Relaxed point defects in Sc4Hf3O12 (P-1)

Each is one defect in a periodic cell, named by the atoms that it adds and removes. Nearby atoms may have rearranged, and its site needn't be the most stable one. Unless it was free, the lattice is the bulk crystal's, which may come from another functional.

One O vacancy (Hf18O71Sc24, charge +2), loosely relaxed in r2SCAN:
113
Lattice="-7.1892 6.068 -0.0024 1.984 2.3596 -11.8184 -4.0895 -12.127 0.0025" pbc="T T T"
O -2.628 -8.674 -11.407
O -3.834 -2.747 -11.391
O -1.663 -1.282 -11.424
O -4.922 3.317 -11.355
O -2.691 4.739 -11.369
Sc -5.619 -1.938 -11.211
Sc 0.381 -1.882 -11.165
Sc -0.623 4.105 -11.173
O -5.894 -4.46 -10.787
O -0.695 1.7 -10.778
Hf -3.846 -4.807 -10.691
Hf -4.91 1.278 -10.653
Hf 1.319 1.279 -10.745
O -6.972 1.577 -10.745
O -4.464 -0.584 -9.96
O -3.439 -6.629 -9.903
O -5.513 5.528 -9.948
Sc -2.672 -1.761 -9.687
Sc -3.747 4.302 -9.669
Sc -1.739 -7.863 -9.539
O -2.454 -3.868 -9.458
O -8.661 -3.9 -9.398
O -6.61 -2.188 -9.399
O -3.491 2.198 -9.432
O -0.276 -2.255 -9.196
O -1.289 3.804 -9.19
Hf -6.704 -4.256 -8.894
Hf -0.547 -4.253 -8.861
Hf -1.547 1.81 -8.857
O -6.979 -6.264 -8.463
O -8.093 -0.205 -8.479
O -1.908 -0.209 -8.488
O -5.751 1.29 -8.462
O -4.739 -4.715 -8.434
O 0.375 1.287 -8.359
Sc -5.512 -0.787 -8.097
Sc -6.522 5.296 -8.054
Sc -4.525 -6.816 -8.047
O -2.7 -8.028 -7.777
O -3.752 -1.96 -7.81
O -4.738 4.131 -7.778
O -7.433 -4.085 -6.969
O -1.31 -4.11 -6.952
Sc -9.595 -3.865 -6.999
Sc -3.446 -3.833 -7.007
O -2.311 1.999 -6.963
Sc -4.443 2.231 -7.048
Hf -8.691 -0.603 -6.552
Hf -2.538 -0.628 -6.585
Hf -7.636 -6.691 -6.538
O -6.651 -1.324 -6.426
O -0.496 -1.3 -6.384
O -4.391 0.183 -6.397
O -5.601 -7.364 -6.331
O -3.361 -5.882 -6.339
O -5.401 6.244 -6.327
O -2.668 -2.387 -5.455
O -5.948 2.184 -5.519
O -3.865 -9.958 -5.436
O -4.925 -3.901 -5.447
O -8.814 -2.384 -5.443
O -3.671 3.666 -5.416
Hf -6.786 -3.082 -5.256
Hf -0.609 -3.074 -5.287
Hf -1.638 2.962 -5.227
Sc -5.848 0.134 -4.862
O -7.977 0.42 -4.89
O -1.874 0.436 -4.904
Sc -4.834 -5.945 -4.768
O -6.988 -5.653 -4.831
Sc 0.264 0.115 -4.805
O -6.59 4.29 -4.051
O -4.508 -7.843 -3.974
O -5.621 -1.751 -4.04
Sc -3.834 -2.913 -3.772
Sc -4.841 3.15 -3.768
Sc -2.707 -8.992 -3.749
O -4.585 1.045 -3.46
O -9.732 -5.039 -3.374
O -1.257 -3.468 -3.376
O -3.551 -5.001 -3.345
O -7.463 -3.481 -3.345
O -2.241 2.561 -3.293
Hf -2.672 0.543 -2.993
Hf -8.728 0.606 -3
Hf -7.734 -5.498 -2.92
O -9.002 -1.38 -2.71
O -8.062 -7.472 -2.568
O -2.946 -1.441 -2.629
O -0.705 0.075 -2.47
O -5.829 -5.92 -2.333
O -6.852 0.162 -2.323
Sc -7.578 4.049 -2.151
Sc -5.49 -8.031 -2.078
Sc -6.602 -1.954 -2.125
O -4.86 -3.146 -1.886
O -5.843 2.867 -1.874
O -3.613 -9.188 -1.687
Hf -10.611 -5.092 -1.323
Hf -4.387 -4.97 -1.153
O -2.327 -5.378 -1.061
O -3.385 0.749 -1.078
Hf -5.45 1.041 -1.075
O -8.599 -5.098 -1.016
Sc -9.621 -1.497 -0.766
Sc -8.625 -7.955 -0.615
Sc -3.511 -1.774 -0.646
O -6.436 5.072 -0.478
O -6.556 -8.528 -0.41
O -4.383 -7.019 -0.43
O -7.741 -2.446 -0.407
O -1.455 -2.43 -0.448
O -5.441 -1.004 -0.398

One O vacancy (Hf18O71Sc24, charge +1, atomic moments summing to 0.5 μB), loosely relaxed in r2SCAN:
113
Lattice="-7.1892 6.068 -0.0024 1.984 2.3596 -11.8184 -4.0895 -12.127 0.0025" pbc="T T T"
O -2.732 -8.733 -11.409
O -3.877 -2.735 -11.392
O -1.674 -1.286 -11.41
O -4.913 3.331 -11.366
O -2.701 4.754 -11.374
Sc -5.715 -1.905 -11.187
Sc 0.369 -1.909 -11.164
Sc -0.635 4.121 -11.173
O -5.911 -4.474 -10.778
O -0.733 1.653 -10.772
Hf -3.856 -4.798 -10.703
Hf -4.906 1.29 -10.665
Hf 1.298 1.277 -10.744
O -6.95 1.635 -10.748
O -3.445 -6.628 -9.926
O -4.483 -0.569 -9.946
O -5.522 5.522 -9.943
Sc -1.677 -7.838 -9.659
Sc -2.708 -1.758 -9.692
Sc -3.756 4.309 -9.676
O -2.46 -3.863 -9.467
O -8.64 -3.882 -9.435
O -3.494 2.207 -9.43
O -6.52 -2.234 -9.284
O -0.276 -2.252 -9.188
O -1.282 3.798 -9.191
Hf -6.696 -4.264 -8.882
Hf -0.549 -4.255 -8.865
Hf -1.552 1.804 -8.862
O -6.995 -6.275 -8.466
O -8.058 -0.202 -8.477
O -1.917 -0.209 -8.485
O -4.729 -4.736 -8.428
O -5.753 1.303 -8.449
O 0.383 1.294 -8.371
Sc -4.48 -6.836 -8.056
Sc -5.513 -0.782 -8.077
Sc -6.524 5.291 -8.052
O -2.669 -8.014 -7.802
O -3.744 -1.957 -7.797
O -4.746 4.127 -7.779
O -7.441 -4.094 -6.963
O -1.308 -4.1 -6.954
Sc -9.588 -3.843 -7.018
Sc -3.443 -3.835 -7.01
O -2.317 1.985 -6.958
Sc -4.451 2.229 -7.044
Hf -8.681 -0.612 -6.567
Hf -2.532 -0.63 -6.576
Hf -7.635 -6.688 -6.547
O -5.598 -7.37 -6.353
O -6.646 -1.317 -6.401
O -0.494 -1.305 -6.381
O -4.387 0.185 -6.377
O -3.351 -5.882 -6.342
O -5.402 6.249 -6.333
O -3.865 -9.955 -5.451
O -4.92 -3.895 -5.456
O -5.949 2.181 -5.504
O -8.81 -2.386 -5.445
O -2.663 -2.39 -5.444
O -3.672 3.668 -5.425
Hf -6.783 -3.084 -5.256
Hf -0.614 -3.081 -5.272
Hf -1.637 2.969 -5.238
O -7.989 0.417 -4.881
O -1.859 0.424 -4.89
Sc -4.831 -5.942 -4.78
O -6.975 -5.653 -4.849
Sc -5.856 0.135 -4.836
Sc 0.277 0.123 -4.805
O -4.515 -7.833 -3.999
O -5.607 -1.754 -4.037
O -6.596 4.299 -4.046
Sc -2.723 -8.991 -3.754
Sc -3.826 -2.915 -3.766
Sc -4.837 3.145 -3.771
O -9.725 -5.031 -3.375
O -3.548 -5.004 -3.364
O -1.247 -3.48 -3.358
O -4.574 1.047 -3.449
O -7.448 -3.483 -3.349
O -2.254 2.568 -3.313
Hf -1.553 -5.481 -2.976
Hf -2.645 0.547 -2.977
Hf -7.732 -5.503 -2.933
O -9.008 -1.406 -2.671
O -8.052 -7.481 -2.589
O -2.927 -1.44 -2.628
O -5.817 -5.918 -2.358
O -0.691 0.109 -2.419
O -6.844 0.16 -2.336
Sc -5.504 -8.027 -2.099
Sc -6.597 -1.952 -2.125
Sc -7.583 4.073 -2.144
O -4.847 -3.147 -1.884
O -5.841 2.88 -1.88
O -3.679 -9.188 -1.773
Hf -10.581 -5.042 -1.242
O -2.349 -5.374 -1.058
Hf -4.403 -4.978 -1.135
O -3.388 0.755 -1.074
Hf -5.448 1.05 -1.083
O -8.548 -5.148 -1.048
Sc -9.643 -1.603 -0.702
Sc -8.629 -7.936 -0.624
Sc -3.511 -1.789 -0.646
O -6.434 5.079 -0.465
O -6.569 -8.517 -0.424
O -4.398 -7.021 -0.435
O -7.695 -2.423 -0.411
O -1.455 -2.437 -0.445
O -5.429 -0.993 -0.402

One Sc vacancy (Hf18O72Sc23, charge -3), loosely relaxed in r2SCAN:
113
Lattice="-7.1892 6.068 -0.0024 1.984 2.3596 -11.8184 -4.0895 -12.127 0.0025" pbc="T T T"
O -2.856 -8.821 -11.4
O -3.883 -2.731 -11.363
O -7.848 -1.285 -11.374
O -1.694 -1.266 -11.364
O -4.922 3.31 -11.43
O -2.715 4.77 -11.411
Sc -5.797 -1.914 -11.154
Sc 0.39 -1.883 -11.165
Sc -0.66 4.121 -11.187
O -5.897 -4.488 -10.755
O -6.942 1.597 -10.77
O -0.852 1.702 -10.833
Hf -3.866 -4.796 -10.674
Hf -4.888 1.295 -10.715
Hf 1.221 1.276 -10.644
O -3.424 -6.64 -9.974
O -5.45 5.465 -10.004
O -4.518 -0.552 -9.933
Sc -2.762 -1.749 -9.681
Sc -3.732 4.3 -9.7
O -8.534 -3.866 -9.607
Sc -8.871 -1.797 -9.629
O -2.422 -3.852 -9.488
O -3.452 2.189 -9.513
O -6.408 -2.277 -9.179
O -0.221 -2.236 -9.188
O -1.275 3.805 -9.19
Hf -7.701 1.837 -8.865
Hf -1.525 1.799 -8.867
Hf -6.717 -4.277 -8.849
O 0.38 1.157 -8.679
O -7.043 -6.272 -8.544
O -4.667 -4.78 -8.473
O -7.912 -0.2 -8.46
O -2.018 -0.187 -8.477
O -5.717 1.379 -8.443
Sc -4.38 -6.876 -8.057
Sc -5.563 -0.731 -8.07
Sc -6.432 5.315 -8.034
O -2.647 -7.899 -7.793
O -3.77 -1.974 -7.778
O -4.684 4.118 -7.819
O -1.314 -4.045 -6.988
Sc -3.451 -3.846 -7.004
O -2.287 2.026 -6.952
Sc -4.422 2.28 -7.004
O -7.198 -4.279 -6.889
Hf -7.65 -6.524 -6.582
Hf -8.694 -0.697 -6.571
Hf -2.549 -0.668 -6.568
O -5.597 -7.302 -6.392
O -6.633 -1.329 -6.379
O -0.52 -1.335 -6.425
O -4.396 0.199 -6.368
O -3.323 -5.847 -6.301
O -5.438 6.113 -6.29
O -5.944 2.2 -5.495
O -4.896 -3.866 -5.416
O -2.668 -2.426 -5.43
O -3.697 3.718 -5.44
Hf -6.827 -3.1 -5.272
O -8.739 -2.266 -5.293
Hf -1.642 3.081 -5.261
O -4.001 -9.985 -5.212
Hf -0.634 -3.105 -5.246
Sc 0.312 0.152 -4.856
O -1.912 0.293 -4.872
O -7.991 0.505 -4.894
Sc -4.827 -5.904 -4.809
O -6.948 -5.714 -4.787
Sc -5.872 0.14 -4.81
O -4.55 -7.755 -4.006
O -5.589 -1.748 -4.028
O -6.648 4.297 -4.037
Sc -2.792 -9.039 -3.806
Sc -4.837 3.17 -3.791
Sc -3.817 -2.928 -3.748
O -3.561 -5.027 -3.363
O -4.59 1.066 -3.436
O -2.298 2.595 -3.36
O -9.692 -5.06 -3.342
O -7.388 -3.517 -3.323
O -1.284 -3.481 -3.319
Hf -1.586 -5.518 -2.957
Hf -2.607 0.573 -2.988
Hf -7.732 -5.517 -2.912
O -8.033 -7.507 -2.598
O -9.041 -1.433 -2.592
O -2.927 -1.42 -2.616
O -6.843 0.156 -2.395
O -5.823 -5.915 -2.277
O -0.715 0.165 -2.347
Sc -5.521 -8.019 -2.109
Sc -6.589 -1.955 -2.142
Sc -7.599 4.133 -2.122
O -3.783 -9.227 -1.879
O -4.825 -3.161 -1.872
O -5.865 2.901 -1.901
O -2.334 -5.238 -1.065
Hf -10.563 -5.009 -1.103
Hf -4.395 -4.99 -1.09
O -3.403 0.822 -1.113
Hf -5.44 1.079 -1.143
O -8.502 -5.292 -1.023
Sc -8.64 -7.876 -0.622
Sc -9.67 -1.839 -0.634
Sc -3.519 -1.793 -0.643
O -5.423 -0.972 -0.464
O -6.443 5.08 -0.485
O -6.57 -8.493 -0.43
O -4.356 -7.032 -0.417
O -7.608 -2.437 -0.427
O -1.48 -2.399 -0.413

One Sc vacancy (Hf18O72Sc23, charge -2, atomic moments summing to 0.9 μB), loosely relaxed in r2SCAN:
113
Lattice="-7.1892 6.068 -0.0024 1.984 2.3596 -11.8184 -4.0895 -12.127 0.0025" pbc="T T T"
O -2.855 -8.825 -11.398
O -3.882 -2.731 -11.363
O -7.849 -1.286 -11.375
O -1.691 -1.271 -11.37
O -4.921 3.309 -11.425
O -2.713 4.769 -11.406
Sc -5.796 -1.911 -11.159
Sc 0.385 -1.896 -11.175
Sc -0.653 4.135 -11.186
O -5.9 -4.49 -10.752
O -6.947 1.598 -10.771
O -0.849 1.672 -10.815
Hf -3.86 -4.791 -10.682
Hf -4.896 1.292 -10.716
Hf 1.223 1.271 -10.687
O -3.421 -6.632 -9.969
O -5.47 5.467 -10.002
O -4.51 -0.552 -9.928
Sc -2.754 -1.749 -9.685
Sc -3.748 4.311 -9.707
Sc -1.681 -7.846 -9.624
O -8.555 -3.879 -9.577
O -2.43 -3.853 -9.478
O -3.458 2.199 -9.501
O -6.421 -2.281 -9.183
O -0.233 -2.241 -9.193
O -1.266 3.811 -9.19
Hf -6.7 -4.28 -8.851
Hf -7.704 1.83 -8.869
Hf -1.557 1.828 -8.865
O 0.396 1.18 -8.687
O -7.042 -6.276 -8.544
O -4.678 -4.775 -8.461
O -7.912 -0.201 -8.466
O -1.968 -0.181 -8.476
O -5.717 1.378 -8.443
Sc -4.375 -6.866 -8.052
Sc -5.559 -0.732 -8.069
Sc -6.463 5.301 -8.05
O -2.639 -7.889 -7.794
O -3.756 -1.963 -7.784
O -4.704 4.132 -7.805
O -1.306 -4.064 -6.983
Sc -3.444 -3.843 -7.008
O -2.291 2.031 -6.95
Sc -4.433 2.275 -7.001
O -7.232 -4.285 -6.887
Hf -7.634 -6.539 -6.586
Hf -8.686 -0.672 -6.573
Hf -2.542 -0.671 -6.565
O -5.599 -7.301 -6.395
O -6.631 -1.324 -6.38
O -0.51 -1.338 -6.412
O -4.388 0.199 -6.369
O -3.325 -5.843 -6.303
O -5.458 6.138 -6.312
O -5.935 2.196 -5.492
O -4.909 -3.865 -5.437
O -2.663 -2.431 -5.437
O -3.696 3.728 -5.442
Hf -6.829 -3.088 -5.261
O -8.742 -2.258 -5.302
Hf -1.64 3.079 -5.255
O -3.993 -9.989 -5.219
Hf -0.627 -3.118 -5.242
O -1.911 0.293 -4.869
O -7.985 0.504 -4.89
Sc -4.826 -5.902 -4.806
O -6.954 -5.708 -4.796
Sc -5.868 0.139 -4.805
Sc 0.285 0.153 -4.816
O -4.551 -7.758 -4.01
O -5.591 -1.751 -4.03
O -6.634 4.293 -4.039
Sc -2.787 -9.035 -3.803
Sc -3.817 -2.928 -3.753
Sc -4.827 3.164 -3.783
O -3.557 -5.021 -3.373
O -4.587 1.061 -3.423
O -2.301 2.59 -3.361
O -9.692 -5.058 -3.339
O -7.396 -3.512 -3.324
O -1.279 -3.482 -3.32
Hf -1.585 -5.521 -2.957
Hf -2.608 0.567 -2.977
Hf -7.73 -5.517 -2.913
O -8.022 -7.508 -2.597
O -9.04 -1.436 -2.595
O -2.929 -1.425 -2.621
O -6.841 0.155 -2.391
O -0.707 0.156 -2.356
O -5.819 -5.913 -2.29
Sc -5.525 -8.017 -2.114
Sc -6.59 -1.954 -2.139
Sc -7.594 4.121 -2.131
O -3.784 -9.225 -1.882
O -4.826 -3.16 -1.875
O -5.858 2.904 -1.895
O -2.338 -5.249 -1.068
Hf -10.557 -5.003 -1.111
Hf -4.398 -4.992 -1.096
O -3.395 0.801 -1.093
Hf -5.438 1.073 -1.14
O -8.5 -5.292 -1.023
Sc -3.527 -1.804 -0.652
Sc -8.635 -7.877 -0.625
Sc -9.674 -1.835 -0.636
O -5.423 -0.974 -0.455
O -6.441 5.082 -0.47
O -6.57 -8.495 -0.428
O -4.361 -7.033 -0.419
O -7.61 -2.434 -0.423
O -1.48 -2.407 -0.425

One Hf vacancy (Hf17O72Sc24, charge -4), loosely relaxed in r2SCAN:
113
Lattice="-7.1892 6.068 -0.0024 1.984 2.3596 -11.8184 -4.0895 -12.127 0.0025" pbc="T T T"
O -2.864 -8.832 -11.42
O -3.899 -2.736 -11.371
O -7.845 -1.298 -11.424
O -1.698 -1.295 -11.353
O -4.879 3.347 -11.353
O -2.715 4.806 -11.402
Sc -5.795 -1.891 -11.189
Sc 0.374 -1.945 -11.15
Sc -0.635 4.168 -11.169
O -5.92 -4.515 -10.792
O -0.796 1.603 -10.758
O -6.931 1.702 -10.809
Hf -3.867 -4.786 -10.672
Hf -4.91 1.309 -10.67
Hf 1.264 1.283 -10.67
O -3.382 -6.617 -9.956
O -5.487 5.505 -9.951
O -4.532 -0.546 -9.928
Sc -2.788 -1.747 -9.659
Sc -3.718 4.311 -9.687
Sc -8.806 -1.728 -9.586
O -8.557 -3.894 -9.506
O -2.428 -3.847 -9.506
O -3.467 2.201 -9.443
O -6.384 -2.323 -9.233
O -0.223 -2.24 -9.198
O -1.319 3.824 -9.224
Hf -6.66 -4.301 -8.889
Hf -1.53 1.827 -8.85
Hf -7.735 1.782 -8.847
O -7.781 -0.201 -8.739
O -7.043 -6.275 -8.505
O -4.668 -4.746 -8.538
O -1.948 -0.192 -8.482
O 0.418 1.258 -8.455
O -5.723 1.406 -8.469
Sc -5.722 -0.735 -8.084
Sc -4.279 -6.87 -7.996
Sc -6.513 5.267 -8.044
O -2.789 -8.201 -7.933
O -3.729 -1.984 -7.775
O -4.722 4.146 -7.787
Sc -4.428 2.251 -7.062
O -7.354 -4.191 -6.954
Sc -3.407 -3.902 -7.002
O -1.291 -3.889 -7.022
O -2.298 2.037 -6.962
Sc -9.535 -3.786 -6.949
Hf -7.626 -6.624 -6.574
Hf -2.554 -0.704 -6.584
O -5.62 -7.381 -6.421
O -3.474 -5.834 -6.401
O -0.493 -1.266 -6.373
O -4.355 0.236 -6.412
O -6.495 -1.363 -6.331
O -5.41 6.247 -6.319
O -5.877 2.254 -5.545
O -3.959 -9.999 -5.449
O -4.907 -3.856 -5.407
O -2.65 -2.418 -5.4
O -3.682 3.72 -5.427
Hf -6.784 -3.013 -5.257
O -8.788 -2.757 -5.345
Hf -1.674 3.033 -5.261
Hf -0.634 -3.22 -5.205
Sc -4.77 -5.915 -4.902
Sc -5.884 0.13 -4.936
O -1.921 0.356 -4.869
O -6.948 -5.711 -4.837
Sc 0.235 0.093 -4.815
O -7.835 0.754 -4.764
O -4.568 -7.811 -4.043
O -5.574 -1.691 -3.965
O -6.657 4.261 -4.027
Sc -2.813 -9.008 -3.792
Sc -4.846 3.139 -3.789
Sc -3.793 -2.939 -3.734
O -3.577 -5.055 -3.372
O -9.71 -5.034 -3.377
O -4.628 1.052 -3.408
O -1.408 -3.419 -3.251
O -2.307 2.58 -3.349
O -7.287 -3.514 -3.248
Hf -7.719 -5.488 -2.957
Hf -1.576 -5.504 -2.983
Hf -2.652 0.561 -2.964
O -9.077 -1.433 -2.65
O -8.035 -7.505 -2.629
O -2.967 -1.396 -2.578
O -0.713 0.149 -2.387
O -5.846 -5.932 -2.263
O -6.912 0.146 -2.21
Sc -5.533 -8.009 -2.124
Sc -6.535 -1.941 -2.103
Sc -7.624 4.116 -2.115
O -3.812 -9.227 -1.878
O -5.871 2.904 -1.891
O -4.794 -3.158 -1.845
O -8.511 -5.306 -1.056
O -2.35 -5.239 -1.079
Hf -10.566 -4.997 -1.118
Hf -4.396 -5.004 -1.101
O -3.388 0.829 -1.066
Hf -5.446 1.082 -1.101
Sc -8.636 -7.864 -0.659
Sc -9.662 -1.811 -0.64
Sc -3.513 -1.833 -0.606
O -6.449 5.087 -0.454
O -6.563 -8.492 -0.433
O -4.353 -7.036 -0.418
O -7.619 -2.405 -0.413
O -1.465 -2.419 -0.408
O -5.389 -0.969 -0.39

One Hf vacancy (Hf17O72Sc24, charge -3, atomic moments summing to 0.8 μB), loosely relaxed in r2SCAN:
113
Lattice="-7.1892 6.068 -0.0024 1.984 2.3596 -11.8184 -4.0895 -12.127 0.0025" pbc="T T T"
O -2.856 -8.817 -11.411
O -3.895 -2.734 -11.374
O -7.843 -1.287 -11.42
O -1.694 -1.292 -11.358
O -4.897 3.344 -11.358
O -2.717 4.799 -11.39
Sc -5.79 -1.889 -11.194
Sc 0.37 -1.922 -11.162
Sc -0.639 4.167 -11.173
O -5.923 -4.508 -10.792
O -0.793 1.599 -10.752
O -6.94 1.651 -10.792
Hf -3.865 -4.78 -10.683
Hf -4.906 1.303 -10.674
Hf 1.263 1.289 -10.685
O -3.392 -6.615 -9.947
O -4.524 -0.547 -9.928
O -5.497 5.519 -9.944
Sc -2.787 -1.747 -9.668
Sc -3.748 4.318 -9.691
Sc -8.813 -1.722 -9.627
O -8.578 -3.869 -9.491
O -2.431 -3.848 -9.498
O -3.47 2.214 -9.445
O -6.391 -2.312 -9.236
O -0.21 -2.246 -9.2
O -1.276 3.81 -9.208
Hf -6.668 -4.289 -8.895
Hf -7.73 1.808 -8.847
Hf -1.541 1.816 -8.85
O -7.815 -0.216 -8.697
O -7.016 -6.281 -8.511
O -4.678 -4.731 -8.534
O -1.927 -0.203 -8.479
O -5.726 1.388 -8.465
O 0.421 1.292 -8.431
Sc -5.682 -0.746 -8.07
Sc -4.354 -6.824 -8.016
Sc -6.519 5.276 -8.036
O -2.789 -8.162 -7.893
O -3.735 -1.977 -7.78
O -4.728 4.151 -7.785
Sc -4.437 2.25 -7.055
O -7.368 -4.207 -6.96
Sc -3.4 -3.894 -7.012
O -1.287 -3.907 -7.019
O -2.308 2.021 -6.959
Sc -9.53 -3.826 -6.923
Hf -7.622 -6.627 -6.576
Hf -2.55 -0.699 -6.579
O -5.625 -7.382 -6.415
O -3.479 -5.848 -6.424
O -0.493 -1.279 -6.372
O -4.364 0.224 -6.409
O -6.508 -1.373 -6.336
O -5.412 6.242 -6.313
O -5.874 2.251 -5.535
O -3.953 -9.998 -5.446
O -4.896 -3.872 -5.428
O -8.785 -2.739 -5.367
O -2.647 -2.422 -5.409
O -3.682 3.724 -5.427
Hf -6.775 -3.037 -5.258
Hf -1.679 3.023 -5.26
Hf -0.629 -3.214 -5.196
Sc -4.774 -5.923 -4.889
Sc -5.891 0.134 -4.918
O -1.916 0.355 -4.868
O -6.944 -5.689 -4.842
Sc 0.232 0.091 -4.798
O -7.841 0.755 -4.771
O -4.568 -7.816 -4.045
O -5.569 -1.711 -3.985
O -6.651 4.26 -4.022
Sc -2.811 -9.004 -3.787
Sc -4.837 3.137 -3.785
Sc -3.783 -2.941 -3.737
O -3.572 -5.055 -3.375
O -9.708 -5.031 -3.378
O -4.626 1.048 -3.406
O -2.313 2.579 -3.352
O -7.301 -3.508 -3.263
O -1.405 -3.42 -3.249
Hf -7.718 -5.49 -2.954
Hf -1.571 -5.506 -2.983
Hf -2.651 0.56 -2.962
O -9.077 -1.432 -2.66
O -8.024 -7.504 -2.625
O -2.963 -1.397 -2.582
O -0.707 0.149 -2.391
O -5.837 -5.928 -2.277
O -6.898 0.14 -2.231
Sc -5.541 -8.01 -2.125
Sc -6.528 -1.943 -2.11
Sc -7.619 4.115 -2.116
O -3.808 -9.223 -1.881
O -5.863 2.905 -1.884
O -4.791 -3.159 -1.849
O -8.51 -5.297 -1.058
O -2.344 -5.259 -1.07
Hf -10.562 -4.994 -1.127
Hf -4.39 -5.004 -1.104
O -3.387 0.824 -1.064
Hf -5.445 1.077 -1.103
Sc -8.636 -7.869 -0.656
Sc -9.66 -1.802 -0.651
Sc -3.515 -1.826 -0.611
O -6.566 -8.493 -0.43
O -4.359 -7.037 -0.421
O -7.613 -2.406 -0.423
O -1.465 -2.419 -0.41
O -5.391 -0.967 -0.39
O -6.449 5.092 -0.45

One interstitial O atom (Hf18O73Sc24, charge -2), relaxed in r2SCAN:
115
Lattice="-7.1892 6.068 -0.0024 1.984 2.3596 -11.8184 -4.0895 -12.127 0.0025" pbc="T T T"
O -7.862 -1.254 -11.455
O -2.821 -8.807 -11.371
O -3.875 -2.729 -11.441
O -1.643 -1.253 -11.431
O -2.699 4.819 -11.375
O -4.888 3.332 -11.345
Sc -5.782 -1.905 -11.207
Sc 0.426 -1.858 -11.161
Sc -0.631 4.194 -11.176
Hf -3.859 -4.771 -10.672
O -5.911 -4.389 -10.676
O -6.909 1.524 -10.735
O -0.756 1.617 -10.749
Hf -4.881 1.253 -10.647
Hf 1.316 1.321 -10.643
O -3.46 -6.656 -9.99
O -4.437 -0.592 -9.912
O -5.469 5.537 -9.908
O -2.343 -3.824 -9.657
Sc -2.633 -1.759 -9.725
Sc -8.824 -1.742 -9.687
Sc -3.695 4.347 -9.654
O -3.481 2.198 -9.402
O -8.569 -3.84 -9.334
O -6.594 -2.111 -9.336
O -0.205 -2.265 -9.21
O -1.325 3.812 -9.215
Hf -7.716 1.804 -8.858
Hf -1.543 1.815 -8.875
Hf -6.569 -4.107 -8.68
O -4.562 -4.794 -8.549
O -1.748 -0.195 -8.518
O -8.231 -0.136 -8.521
O -6.916 -6.207 -8.448
O -5.753 1.271 -8.418
O 0.432 1.343 -8.432
Sc -4.485 -6.837 -8.074
Sc -6.534 5.292 -8.051
Sc -5.402 -0.963 -7.998
O -2.725 -7.967 -7.761
O -3.451 -1.906 -7.832
O -4.7 4.12 -7.794
O -5.617 -2.927 -7.218
O -1.375 -4.145 -6.959
Sc -9.593 -3.815 -7.026
Sc -4.461 2.196 -7.04
Sc -3.723 -3.739 -6.862
O -2.287 1.851 -6.936
O -7.598 -4.339 -6.778
Hf -7.647 -6.655 -6.572
Hf -1.587 -6.492 -6.587
Hf -2.446 -0.57 -6.598
O -5.617 -7.459 -6.412
O -0.511 -1.379 -6.389
O -6.767 -0.945 -6.354
O -5.486 6.168 -6.352
O -3.479 -5.811 -6.286
O -4.342 0.15 -6.332
O -3.845 -9.964 -5.468
O -8.775 -2.271 -5.485
O -5.987 2.204 -5.517
O -3.681 3.577 -5.455
Hf -6.719 -2.866 -5.448
O -2.714 -2.386 -5.389
Hf -0.707 -3.155 -5.227
Hf -1.637 2.964 -5.25
O -4.977 -3.974 -5.108
O -6.978 -5.971 -4.78
Sc 0.307 0.101 -4.789
Sc -5.888 0.227 -4.797
O -1.8 0.396 -4.837
O -8.089 0.606 -4.821
Sc -4.873 -5.969 -4.657
O -5.597 -1.681 -4.08
O -4.482 -7.865 -4.035
O -6.648 4.278 -4.028
Sc -2.658 -9.006 -3.794
Sc -4.837 3.178 -3.768
Sc -3.818 -2.939 -3.685
O -7.436 -3.504 -3.471
O -9.696 -5.04 -3.399
O -4.548 1.106 -3.427
O -1.314 -3.44 -3.256
O -2.244 2.589 -3.32
O -3.523 -5.062 -3.239
Hf -7.714 -5.498 -2.972
Hf -8.735 0.591 -2.876
Hf -2.607 0.575 -2.944
O -8.077 -7.487 -2.596
O -8.948 -1.431 -2.622
O -2.948 -1.394 -2.58
O -5.787 -5.928 -2.394
O -6.792 0.177 -2.364
O -0.686 0.152 -2.328
Sc -6.62 -1.965 -2.192
Sc -5.459 -8.031 -2.115
Sc -7.57 4.125 -2.091
O -3.717 -9.217 -1.925
O -4.868 -3.153 -1.875
O -5.863 2.91 -1.855
O -8.492 -5.297 -1.066
Hf -10.538 -4.978 -1.117
Hf -4.37 -5.004 -1.119
O -3.372 0.821 -1.056
Hf -5.425 1.087 -1.068
O -2.292 -5.318 -0.98
Sc -8.611 -7.812 -0.594
Sc -9.638 -1.789 -0.633
Sc -3.51 -1.772 -0.617
O -4.352 -7.042 -0.489
O -6.576 -8.438 -0.434
O -7.572 -2.429 -0.438
O -1.424 -2.39 -0.393
O -5.388 -0.947 -0.381
O -6.417 5.116 -0.388
